Relaxed structures: I4/mcm Cr5B3(001) on Fm-3m Cu(100)

2 cells of Cr5B3(001) on 9 of Cu(100), with [1-10] along [011]; the film is strained by −0.9% and −0.9% in the plane and +0.7% along its normal. The learned potential PET-MAD placed the film on the substrate, for up to three pairs of terminations. DFT then relaxed up to 6 Å on each side of the interface, with the rest of the substrate held and the rest of the film rigid, and the same atoms of each slab alone.

The interface (36 B, 60 Cr and 63 Cu atoms), relaxed in r2SCAN+rVV10:
159
Lattice="7.5718 0 0 0 7.5718 0 0 0 40.32" pbc="T T F"
Cu 0 2.523 7.148
Cu 2.524 2.523 7.148
Cu 5.048 2.523 7.148
Cu 0 5.047 7.148
Cu 2.524 5.047 7.148
Cu 5.048 5.047 7.148
Cu 0 7.57 7.148
Cu 2.524 7.57 7.148
Cu 5.048 7.57 7.148
Cu 1.261 1.261 8.866
Cu 3.785 1.261 8.866
Cu 6.309 1.261 8.866
Cu 1.261 3.784 8.866
Cu 3.785 3.784 8.866
Cu 6.309 3.784 8.866
Cu 1.261 6.308 8.866
Cu 3.785 6.308 8.866
Cu 6.309 6.308 8.866
Cu 0.001 0.001 10.644
Cu 2.525 0.001 10.644
Cu 5.048 0.001 10.644
Cu 0.001 2.525 10.644
Cu 2.525 2.525 10.644
Cu 5.048 2.525 10.644
Cu 0.001 5.049 10.644
Cu 2.525 5.049 10.644
Cu 5.048 5.049 10.644
Cu 1.262 1.262 12.398
Cu 3.786 1.262 12.398
Cu 6.31 1.262 12.398
Cu 1.262 3.786 12.398
Cu 3.786 3.786 12.398
Cu 6.31 3.786 12.398
Cu 1.262 6.31 12.398
Cu 3.786 6.31 12.398
Cu 6.31 6.31 12.398
Cu 0.029 0.016 14.173
Cu 2.524 0.001 14.214
Cu 0.022 2.543 14.176
Cu 2.541 2.496 14.173
Cu 5.067 2.503 14.176
Cu 5.028 5.03 14.176
Cu 2.509 5.077 14.172
Cu 7.554 5.07 14.176
Cu 5.019 7.556 14.172
Cu 6.371 1.26 15.865
Cu 3.786 3.726 15.866
Cu 1.266 3.849 15.866
Cu 6.248 6.312 15.867
Cu 3.864 1.162 16.032
Cu 1.364 1.341 16.034
Cu 6.313 3.786 16.018
Cu 3.684 6.233 16.032
Cu 1.185 6.413 16.034
Cu 7.493 0.348 17.767
Cu 5.351 2.228 17.794
Cu 2.874 2.601 17.765
Cu 0.303 2.825 17.795
Cu 4.755 4.752 17.794
Cu 2.183 4.974 17.766
Cu 7.277 5.348 17.794
Cu 5.121 7.228 17.764
Cu 2.524 0.004 17.974
Cr 4.387 0.675 19.803
Cr 6.826 1.844 19.847
Cr 1.86 1.865 19.804
Cr 4.365 3.281 19.846
Cr 0.692 4.302 19.847
Cr 3.198 5.72 19.802
Cr 5.805 5.742 19.845
Cr 0.67 6.909 19.803
Cr 2.529 0.006 21.127
Cr 6.315 0.006 21.193
B 0.619 0.976 21.202
B 3.499 1.916 21.202
B 5.278 1.924 21.22
B 0.612 2.755 21.222
Cr 2.529 3.792 21.193
Cr 6.315 3.792 21.175
B 4.447 4.829 21.22
B 1.559 5.668 21.201
B 7.352 5.66 21.221
B 4.439 6.608 21.202
Cr 4.414 0.616 22.678
Cr 1.92 1.891 22.678
Cr 6.913 1.895 22.692
Cr 4.418 3.194 22.691
Cr 0.64 4.39 22.692
Cr 3.138 5.693 22.677
Cr 5.717 5.689 22.691
Cr 0.644 6.969 22.678
B 2.529 0.006 23.704
B 6.315 0.006 23.7
B 2.529 3.792 23.7
B 6.315 3.792 23.706
Cr 0.636 0.602 24.728
Cr 3.124 1.899 24.728
Cr 5.719 1.899 24.728
Cr 0.637 3.196 24.728
Cr 4.422 4.388 24.728
Cr 1.933 5.685 24.728
Cr 6.91 5.685 24.728
Cr 4.423 6.982 24.728
Cr 2.53 0.007 26.178
Cr 6.315 0.006 26.178
B 4.423 1.005 26.178
B 1.53 1.9 26.178
B 7.315 1.898 26.177
B 4.422 2.793 26.178
Cr 2.529 3.792 26.178
Cr 6.316 3.793 26.178
B 0.637 4.791 26.178
B 3.529 5.684 26.177
B 5.316 5.686 26.178
B 0.636 6.579 26.178
Cr 0.637 0.603 27.628
Cr 3.126 1.899 27.628
Cr 5.719 1.9 27.628
Cr 0.636 3.195 27.628
Cr 4.423 4.389 27.628
Cr 1.933 5.686 27.628
Cr 6.912 5.685 27.628
Cr 4.422 6.981 27.628
B 2.528 0.007 28.654
B 6.315 0.006 28.654
B 2.529 3.792 28.654
B 6.314 3.792 28.654
Cr 4.422 0.604 29.677
Cr 1.931 1.9 29.676
Cr 6.912 1.899 29.676
Cr 4.422 3.195 29.675
Cr 0.636 4.39 29.677
Cr 3.126 5.685 29.676
Cr 5.717 5.686 29.676
Cr 0.636 6.981 29.675
Cr 2.528 0.007 31.044
Cr 6.314 0.007 31.044
Cr 2.528 3.793 31.044
Cr 6.314 3.793 31.044
B 0.635 1.019 31.176
B 3.543 1.9 31.177
B 5.301 1.9 31.176
B 0.635 2.779 31.176
B 4.421 4.805 31.176
B 1.515 5.686 31.176
B 7.329 5.686 31.177
B 4.421 6.564 31.176
Cr 4.422 0.546 32.605
Cr 1.988 1.899 32.605
Cr 6.854 1.9 32.605
Cr 4.422 3.254 32.607
Cr 0.636 4.332 32.605
Cr 3.068 5.686 32.605
Cr 5.774 5.685 32.605
Cr 0.636 7.04 32.607
B 2.53 0.007 33.214
B 6.315 0.006 33.214
B 2.529 3.792 33.214
B 6.316 3.793 33.214

The strained slab of I4/mcm Cr5B3(001) alone (36 B and 60 Cr atoms), relaxed in r2SCAN+rVV10:
96
Lattice="7.5718 0 0 0 7.5718 0 0 0 26.88" pbc="T T F"
Cr 4.426 0.578 6.77
Cr 1.963 1.902 6.77
Cr 6.888 1.902 6.77
Cr 4.426 3.225 6.77
Cr 0.639 4.364 6.771
Cr 3.102 5.687 6.77
Cr 5.749 5.687 6.77
Cr 0.639 7.011 6.77
Cr 2.533 0.009 8.052
Cr 6.318 0.009 8.052
B 0.64 1.018 8.116
B 3.542 1.902 8.116
B 5.309 1.902 8.116
B 0.639 2.785 8.117
Cr 2.533 3.795 8.052
Cr 6.318 3.795 8.052
B 4.426 4.804 8.117
B 1.523 5.688 8.116
B 7.328 5.688 8.117
B 4.425 6.571 8.116
Cr 4.426 0.611 9.595
Cr 1.931 1.902 9.595
Cr 6.92 1.902 9.595
Cr 4.425 3.193 9.595
Cr 0.64 4.397 9.595
Cr 3.134 5.688 9.595
Cr 5.716 5.688 9.595
Cr 0.639 6.979 9.595
B 2.533 0.009 10.607
B 6.319 0.009 10.607
B 2.533 3.795 10.607
B 6.319 3.795 10.607
Cr 0.64 0.604 11.635
Cr 3.128 1.902 11.635
Cr 5.722 1.902 11.635
Cr 0.64 3.199 11.635
Cr 4.426 4.39 11.635
Cr 1.936 5.688 11.635
Cr 6.913 5.687 11.635
Cr 4.426 6.985 11.635
Cr 2.533 0.009 13.085
Cr 6.318 0.009 13.085
B 4.426 1.008 13.085
B 1.533 1.902 13.085
B 7.318 1.901 13.085
B 4.425 2.796 13.085
Cr 2.532 3.795 13.085
Cr 6.319 3.795 13.085
B 0.64 4.794 13.085
B 3.532 5.687 13.085
B 5.319 5.688 13.085
B 0.639 6.582 13.085
Cr 0.64 0.605 14.536
Cr 3.13 1.902 14.535
Cr 5.722 1.902 14.535
Cr 0.64 3.198 14.536
Cr 4.426 4.391 14.536
Cr 1.936 5.688 14.535
Cr 6.915 5.688 14.535
Cr 4.426 6.983 14.536
B 2.532 0.009 15.561
B 6.319 0.009 15.562
B 2.533 3.795 15.562
B 6.318 3.795 15.561
Cr 4.425 0.607 16.584
Cr 1.934 1.903 16.583
Cr 6.916 1.902 16.583
Cr 4.426 3.197 16.582
Cr 0.639 4.393 16.584
Cr 3.13 5.688 16.583
Cr 5.72 5.689 16.583
Cr 0.64 6.983 16.582
Cr 2.532 0.01 17.951
Cr 6.317 0.01 17.951
Cr 2.531 3.796 17.951
Cr 6.318 3.796 17.951
B 0.639 1.022 18.083
B 3.546 1.902 18.084
B 5.304 1.902 18.084
B 0.639 2.781 18.084
B 4.424 4.808 18.083
B 1.518 5.688 18.084
B 7.332 5.688 18.084
B 4.425 6.567 18.084
Cr 4.426 0.548 19.512
Cr 1.992 1.902 19.512
Cr 6.857 1.903 19.512
Cr 4.426 3.256 19.514
Cr 0.64 4.334 19.512
Cr 3.071 5.689 19.512
Cr 5.777 5.688 19.512
Cr 0.64 7.042 19.514
B 2.533 0.009 20.121
B 6.318 0.009 20.121
B 2.532 3.795 20.121
B 6.319 3.795 20.121

The interface (36 B, 60 Cr and 63 Cu atoms), relaxed in r2SCAN+rVV10:
159
Lattice="7.5718 0 0 0 7.5718 0 0 0 40.32" pbc="T T F"
Cu 0 2.523 7.067
Cu 2.524 2.523 7.067
Cu 5.048 2.523 7.067
Cu 0 5.047 7.067
Cu 2.524 5.047 7.067
Cu 5.048 5.047 7.067
Cu 0 7.57 7.067
Cu 2.524 7.57 7.067
Cu 5.048 7.57 7.067
Cu 1.261 1.261 8.785
Cu 3.785 1.261 8.785
Cu 6.309 1.261 8.785
Cu 1.261 3.784 8.785
Cu 3.785 3.784 8.785
Cu 6.309 3.784 8.785
Cu 1.261 6.308 8.785
Cu 3.785 6.308 8.785
Cu 6.309 6.308 8.785
Cu 0.001 0.001 10.563
Cu 2.525 0.001 10.563
Cu 5.048 0.001 10.563
Cu 0.001 2.525 10.563
Cu 2.525 2.525 10.563
Cu 5.048 2.525 10.563
Cu 0.001 5.049 10.563
Cu 2.525 5.049 10.563
Cu 5.048 5.049 10.563
Cu 1.262 1.262 12.317
Cu 3.786 1.262 12.317
Cu 6.31 1.262 12.317
Cu 1.262 3.786 12.317
Cu 3.786 3.786 12.317
Cu 6.31 3.786 12.317
Cu 1.262 6.31 12.317
Cu 3.786 6.31 12.317
Cu 6.31 6.31 12.317
Cu 0.026 7.561 14.05
Cu 5.024 0.043 14.08
Cu 2.528 2.483 14.056
Cu 7.512 2.481 14.094
Cu 5.013 2.576 14.141
Cu 0.017 5.011 14.096
Cu 2.558 5.069 14.053
Cu 5.076 5.079 14.126
Cu 2.532 0.001 14.151
Cu 1.293 3.644 15.688
Cu 6.437 6.367 15.747
Cu 6.191 1.259 15.845
Cu 1.095 1.115 15.933
Cu 3.734 3.956 15.858
Cu 1.405 6.151 15.911
Cu 3.649 1.429 15.977
Cu 6.318 3.771 16.04
Cu 3.908 6.458 15.952
Cu 1.967 2.519 17.718
Cu 0.572 4.574 17.669
Cu 5.431 5.563 17.697
Cu 0.046 7.102 17.749
Cu 2.472 7.518 17.718
Cu 5.022 0.448 17.802
Cu 4.628 3.039 17.831
Cu 7.078 1.942 17.977
Cu 3.039 5.102 17.986
B 3.357 1.475 18.928
B 6.971 5.332 19.081
Cr 1.331 0.955 19.8
Cr 1.343 5.859 19.814
Cr 5.205 1.977 19.922
Cr 0.005 3.425 19.874
Cr 2.77 3.38 19.869
Cr 5.103 4.679 19.906
Cr 3.803 7.115 19.856
Cr 6.434 7.188 19.892
Cr 3.247 1.474 21.192
B 1.359 2.51 21.208
B 1.372 4.268 21.212
B 0.474 7.174 21.227
B 2.227 7.171 21.22
B 5.123 0.453 21.294
Cr 7.041 1.48 21.309
B 4.273 3.347 21.284
B 6.033 3.374 21.269
Cr 3.25 5.268 21.292
Cr 7.033 5.278 21.269
B 5.136 6.271 21.274
Cr 1.362 0.886 22.712
Cr 5.145 2.08 22.749
Cr 0.083 3.377 22.729
Cr 2.639 3.369 22.726
Cr 5.138 4.66 22.744
Cr 1.357 5.872 22.713
Cr 3.835 7.155 22.733
Cr 6.436 7.161 22.742
B 7.041 5.265 23.749
B 3.245 1.482 23.758
B 7.043 1.485 23.757
B 3.242 5.264 23.756
Cr 5.143 0.885 24.777
Cr 1.357 2.077 24.776
Cr 3.844 3.374 24.777
Cr 6.439 3.374 24.777
Cr 1.357 4.671 24.777
Cr 5.142 5.863 24.776
Cr 0.058 7.16 24.777
Cr 2.653 7.16 24.777
B 1.356 0.482 26.227
Cr 3.25 1.482 26.227
Cr 7.035 1.481 26.227
B 5.143 2.48 26.227
B 0.463 3.373 26.226
B 2.25 3.375 26.227
B 5.142 4.268 26.227
Cr 3.249 5.267 26.227
Cr 7.036 5.268 26.227
B 1.357 6.266 26.227
B 4.249 7.159 26.226
B 6.036 7.161 26.227
Cr 5.142 0.884 27.677
Cr 1.357 2.077 27.677
Cr 3.846 3.374 27.677
Cr 6.439 3.375 27.676
Cr 1.356 4.67 27.677
Cr 5.143 5.863 27.677
Cr 0.06 7.16 27.677
Cr 2.653 7.161 27.676
B 3.25 1.48 28.703
B 7.036 1.482 28.683
B 3.25 5.268 28.683
B 7.036 5.266 28.703
Cr 1.349 0.887 29.716
Cr 5.15 2.075 29.717
Cr 0.058 3.366 29.718
Cr 2.655 3.383 29.716
Cr 5.135 4.673 29.716
Cr 1.364 5.861 29.717
Cr 3.843 7.152 29.718
Cr 6.441 7.169 29.716
Cr 3.25 1.482 31.122
Cr 7.035 5.267 31.122
B 5.145 0.47 31.192
Cr 7.036 1.482 31.242
B 1.356 2.491 31.192
B 4.26 3.375 31.193
B 6.023 3.373 31.193
B 1.359 4.256 31.192
Cr 3.251 5.268 31.242
B 5.142 6.277 31.192
B 0.474 7.161 31.193
B 2.237 7.159 31.193
Cr 1.389 0.91 32.576
Cr 5.109 2.049 32.575
Cr 2.677 3.34 32.576
Cr 0.033 3.409 32.575
Cr 5.175 4.696 32.576
Cr 1.323 5.835 32.575
Cr 6.463 7.126 32.576
Cr 3.819 7.195 32.575
B 3.247 1.48 33.291
B 7.033 5.266 33.291

The strained slab of I4/mcm Cr5B3(001) alone (36 B and 60 Cr atoms), relaxed in r2SCAN+rVV10:
96
Lattice="7.5718 0 0 0 7.5718 0 0 0 28" pbc="T T F"
B 3.255 1.481 6.899
B 7.041 5.267 6.899
Cr 1.392 0.936 7.654
Cr 5.119 2.026 7.654
Cr 2.71 3.345 7.654
Cr 0.014 3.404 7.654
Cr 5.178 4.722 7.654
Cr 1.333 5.812 7.654
Cr 6.496 7.131 7.654
Cr 3.8 7.19 7.654
B 5.149 0.466 9.013
Cr 7.041 1.481 9.02
B 1.362 2.497 9.013
B 4.271 3.375 9.013
B 6.026 3.374 9.013
B 1.363 4.252 9.013
Cr 3.255 5.267 9.02
B 5.148 6.283 9.013
B 0.485 7.161 9.013
B 2.24 7.159 9.013
Cr 3.255 1.481 9.071
Cr 7.041 5.267 9.071
Cr 1.353 0.88 10.508
Cr 5.158 2.083 10.508
Cr 0.071 3.365 10.508
Cr 2.654 3.384 10.508
Cr 5.139 4.666 10.508
Cr 1.372 5.869 10.508
Cr 3.857 7.151 10.508
Cr 6.44 7.17 10.508
B 3.255 1.481 11.518
B 7.041 1.481 11.545
B 3.255 5.267 11.545
B 7.041 5.267 11.518
Cr 5.149 0.886 12.55
Cr 1.363 2.077 12.55
Cr 6.445 3.375 12.55
Cr 1.363 4.671 12.55
Cr 5.149 5.863 12.55
Cr 2.659 7.16 12.55
Cr 3.85 3.374 12.55
Cr 0.064 7.16 12.55
B 1.362 0.483 14
Cr 3.256 1.482 14
Cr 7.041 1.481 14
B 5.149 2.481 14
B 0.469 3.373 13.999
B 2.256 3.375 14
B 5.148 4.269 14
Cr 3.255 5.267 14
Cr 7.042 5.268 14
B 1.363 6.266 14
B 4.255 7.159 13.999
B 6.042 7.161 14
Cr 3.852 3.375 15.45
Cr 6.445 3.375 15.45
Cr 0.067 7.16 15.45
Cr 2.659 7.161 15.45
Cr 5.148 0.884 15.45
Cr 1.363 2.078 15.45
Cr 1.362 4.67 15.45
Cr 5.149 5.864 15.45
B 3.256 1.481 16.476
B 7.042 1.482 16.456
B 3.256 5.268 16.456
B 7.042 5.267 16.476
Cr 1.355 0.887 17.489
Cr 5.156 2.076 17.49
Cr 0.064 3.366 17.491
Cr 2.661 3.383 17.489
Cr 5.141 4.673 17.489
Cr 1.37 5.861 17.49
Cr 3.849 7.152 17.491
Cr 6.447 7.169 17.489
Cr 3.256 1.482 18.895
Cr 7.042 5.268 18.895
B 5.151 0.47 18.965
Cr 7.042 1.483 19.015
B 1.362 2.492 18.965
B 4.266 3.375 18.966
B 6.029 3.373 18.966
B 1.365 4.256 18.965
Cr 3.257 5.269 19.015
B 5.148 6.278 18.965
B 0.48 7.161 18.966
B 2.243 7.159 18.966
Cr 1.395 0.91 20.349
Cr 5.115 2.049 20.348
Cr 2.683 3.34 20.349
Cr 0.039 3.41 20.348
Cr 5.181 4.696 20.349
Cr 1.329 5.835 20.348
Cr 6.469 7.126 20.349
Cr 3.825 7.196 20.348
B 3.253 1.48 21.064
B 7.039 5.266 21.064

The interface (36 B, 60 Cr and 63 Cu atoms), relaxed in r2SCAN+rVV10:
159
Lattice="7.5718 0 0 0 7.5718 0 0 0 40.32" pbc="T T F"
Cu 0 2.523 7.372
Cu 2.524 2.523 7.372
Cu 5.048 2.523 7.372
Cu 0 5.047 7.372
Cu 2.524 5.047 7.372
Cu 5.048 5.047 7.372
Cu 0 7.57 7.372
Cu 2.524 7.57 7.372
Cu 5.048 7.57 7.372
Cu 1.261 1.261 9.09
Cu 3.785 1.261 9.09
Cu 6.309 1.261 9.09
Cu 1.261 3.784 9.09
Cu 3.785 3.784 9.09
Cu 6.309 3.784 9.09
Cu 1.261 6.308 9.09
Cu 3.785 6.308 9.09
Cu 6.309 6.308 9.09
Cu 0.001 0.001 10.868
Cu 2.525 0.001 10.868
Cu 5.048 0.001 10.868
Cu 0.001 2.525 10.868
Cu 2.525 2.525 10.868
Cu 5.048 2.525 10.868
Cu 0.001 5.049 10.868
Cu 2.525 5.049 10.868
Cu 5.048 5.049 10.868
Cu 1.262 1.262 12.622
Cu 3.786 1.262 12.622
Cu 6.31 1.262 12.622
Cu 1.262 3.786 12.622
Cu 3.786 3.786 12.622
Cu 6.31 3.786 12.622
Cu 1.262 6.31 12.622
Cu 3.786 6.31 12.622
Cu 6.31 6.31 12.622
Cu 0.003 0.002 14.446
Cu 2.517 0.034 14.372
Cu 5.008 2.507 14.4
Cu 7.541 2.516 14.372
Cu 2.508 2.564 14.397
Cu 5.069 5.007 14.397
Cu 0.029 5.059 14.372
Cu 2.566 5.069 14.394
Cu 5.06 7.546 14.372
Cu 3.689 1.265 16.116
Cu 6.314 3.688 16.119
Cu 1.267 3.884 16.099
Cu 3.887 6.312 16.102
Cu 6.152 1.175 16.189
Cu 1.166 1.43 16.191
Cu 6.403 6.152 16.183
Cu 1.431 6.412 16.187
Cu 3.787 3.796 16.325
Cu 7.568 7.56 17.799
Cu 2.443 0.491 18.034
Cu 7.128 2.45 18.031
Cu 0.457 5.114 17.999
Cu 5.109 7.155 18
Cu 4.658 2.137 18.158
Cu 2.111 2.958 18.166
Cu 5.475 4.684 18.157
Cu 2.929 5.504 18.166
B 3.804 3.82 19.319
B 3.802 0.035 19.489
B 0.025 3.81 19.49
B 0.029 0.039 19.71
Cr 5.71 0.617 20.26
Cr 0.61 1.92 20.276
Cr 3.247 1.929 20.273
Cr 5.699 3.261 20.268
Cr 1.916 4.379 20.274
Cr 4.366 5.712 20.27
Cr 7.014 5.72 20.261
Cr 1.909 7.021 20.277
Cr 3.81 0.034 21.734
B 1.924 1.035 21.69
B 4.822 1.931 21.677
B 6.594 1.933 21.684
B 1.922 2.809 21.683
Cr 0.023 3.82 21.735
Cr 3.81 3.82 21.696
B 5.699 4.833 21.675
B 1.023 5.706 21.687
B 2.797 5.708 21.682
B 5.697 6.605 21.68
Cr 0.023 0.034 21.84
Cr 5.697 0.645 23.163
Cr 0.635 1.934 23.165
Cr 3.209 1.931 23.159
Cr 5.699 3.218 23.157
Cr 1.921 4.422 23.159
Cr 4.413 5.71 23.156
Cr 6.984 5.707 23.163
Cr 1.923 6.994 23.166
B 0.024 0.034 24.192
B 3.811 0.034 24.194
B 0.024 3.821 24.194
B 3.811 3.821 24.194
Cr 1.917 0.63 25.209
Cr 4.405 1.927 25.21
Cr 7 1.928 25.209
Cr 1.917 3.225 25.209
Cr 5.703 4.416 25.209
Cr 0.619 5.713 25.21
Cr 3.214 5.714 25.209
Cr 5.703 7.011 25.209
Cr 0.024 0.035 26.66
Cr 3.81 0.035 26.659
B 5.704 1.034 26.66
B 1.023 1.926 26.659
B 2.811 1.928 26.66
B 5.702 2.822 26.659
Cr 0.024 3.821 26.659
Cr 3.809 3.82 26.66
B 1.918 4.819 26.66
B 4.809 5.712 26.659
B 6.596 5.714 26.66
B 1.916 6.608 26.659
Cr 1.917 0.631 28.11
Cr 4.407 1.928 28.11
Cr 6.999 1.928 28.109
Cr 1.917 3.223 28.11
Cr 5.703 4.417 28.11
Cr 0.621 5.713 28.11
Cr 3.213 5.714 28.109
Cr 5.703 7.009 28.11
B 0.025 0.035 29.121
B 3.81 0.034 29.121
B 0.024 3.82 29.121
B 3.811 3.821 29.121
Cr 5.703 0.625 30.144
Cr 0.614 1.927 30.145
Cr 3.219 1.928 30.144
Cr 5.704 3.23 30.143
Cr 1.917 4.411 30.144
Cr 4.399 5.713 30.145
Cr 7.005 5.714 30.144
Cr 1.918 7.016 30.143
B 1.918 1.046 31.615
B 4.821 1.927 31.613
B 6.584 1.927 31.616
B 1.918 2.81 31.613
B 5.704 4.831 31.615
B 1.035 5.713 31.613
B 2.798 5.713 31.616
B 5.703 6.596 31.613
Cr 0.026 0.036 31.703
Cr 3.81 0.034 31.702
Cr 0.024 3.82 31.702
Cr 3.812 3.822 31.703
Cr 5.699 0.624 32.985
Cr 0.616 1.929 32.986
Cr 3.218 1.931 32.985
Cr 5.698 3.227 32.986
Cr 1.914 4.41 32.985
Cr 4.402 5.715 32.986
Cr 7.004 5.717 32.985
Cr 1.913 7.013 32.986

The strained slab of I4/mcm Cr5B3(001) alone (36 B and 60 Cr atoms), relaxed in r2SCAN+rVV10:
96
Lattice="7.5718 0 0 0 7.5718 0 0 0 26.88" pbc="T T F"
B 0.032 0.042 6.727
B 3.818 0.042 6.727
B 0.032 3.828 6.727
B 3.818 3.828 6.727
Cr 5.711 0.567 7.398
Cr 0.557 1.935 7.399
Cr 3.292 1.935 7.399
Cr 5.711 3.303 7.399
Cr 1.925 4.353 7.398
Cr 4.343 5.721 7.399
Cr 7.078 5.721 7.399
Cr 1.925 7.089 7.399
B 1.925 1.059 8.801
B 4.834 1.935 8.8
B 6.587 1.935 8.8
B 1.925 2.812 8.801
B 5.711 4.845 8.801
B 1.048 5.721 8.8
B 2.801 5.721 8.8
B 5.711 6.598 8.801
Cr 0.032 0.043 8.919
Cr 3.818 0.042 8.919
Cr 0.032 3.828 8.919
Cr 3.818 3.828 8.919
Cr 5.711 0.645 10.3
Cr 0.635 1.935 10.3
Cr 3.215 1.935 10.3
Cr 5.711 3.225 10.3
Cr 1.925 4.431 10.3
Cr 4.421 5.721 10.3
Cr 7.001 5.721 10.3
Cr 1.925 7.011 10.3
B 0.032 0.043 11.33
B 3.818 0.042 11.33
B 0.032 3.828 11.33
B 3.818 3.828 11.33
Cr 1.925 0.638 12.343
Cr 4.413 1.935 12.344
Cr 7.008 1.936 12.344
Cr 1.925 3.232 12.344
Cr 5.711 4.424 12.343
Cr 0.627 5.721 12.344
Cr 3.222 5.721 12.344
Cr 5.711 7.018 12.344
Cr 0.032 0.043 13.794
Cr 3.818 0.043 13.794
B 5.712 1.042 13.794
B 1.032 1.934 13.793
B 2.818 1.936 13.794
B 5.71 2.83 13.793
Cr 0.032 3.829 13.794
Cr 3.817 3.828 13.794
B 1.926 4.827 13.794
B 4.817 5.72 13.793
B 6.604 5.722 13.794
B 1.924 6.615 13.793
Cr 1.925 0.639 15.244
Cr 4.415 1.935 15.244
Cr 7.007 1.936 15.243
Cr 1.925 3.231 15.244
Cr 5.711 4.425 15.244
Cr 0.629 5.721 15.244
Cr 3.221 5.722 15.243
Cr 5.711 7.017 15.244
B 0.033 0.043 16.255
B 3.818 0.042 16.255
B 0.033 3.828 16.255
B 3.818 3.829 16.255
Cr 5.711 0.633 17.278
Cr 0.622 1.935 17.279
Cr 3.227 1.936 17.278
Cr 5.712 3.238 17.277
Cr 1.925 4.419 17.278
Cr 4.407 5.721 17.279
Cr 7.013 5.722 17.278
Cr 1.926 7.024 17.277
B 1.926 1.053 18.75
B 4.829 1.935 18.747
B 1.926 2.818 18.747
B 5.712 4.839 18.75
B 1.043 5.721 18.747
B 5.712 6.604 18.747
Cr 0.034 0.044 18.837
Cr 3.818 0.042 18.837
B 6.592 1.935 18.751
Cr 0.032 3.828 18.837
Cr 3.82 3.83 18.837
B 2.806 5.721 18.751
Cr 5.707 0.632 20.119
Cr 0.624 1.937 20.12
Cr 3.226 1.939 20.119
Cr 5.706 3.235 20.12
Cr 1.922 4.418 20.119
Cr 4.41 5.723 20.12
Cr 7.012 5.725 20.119
Cr 1.921 7.021 20.12
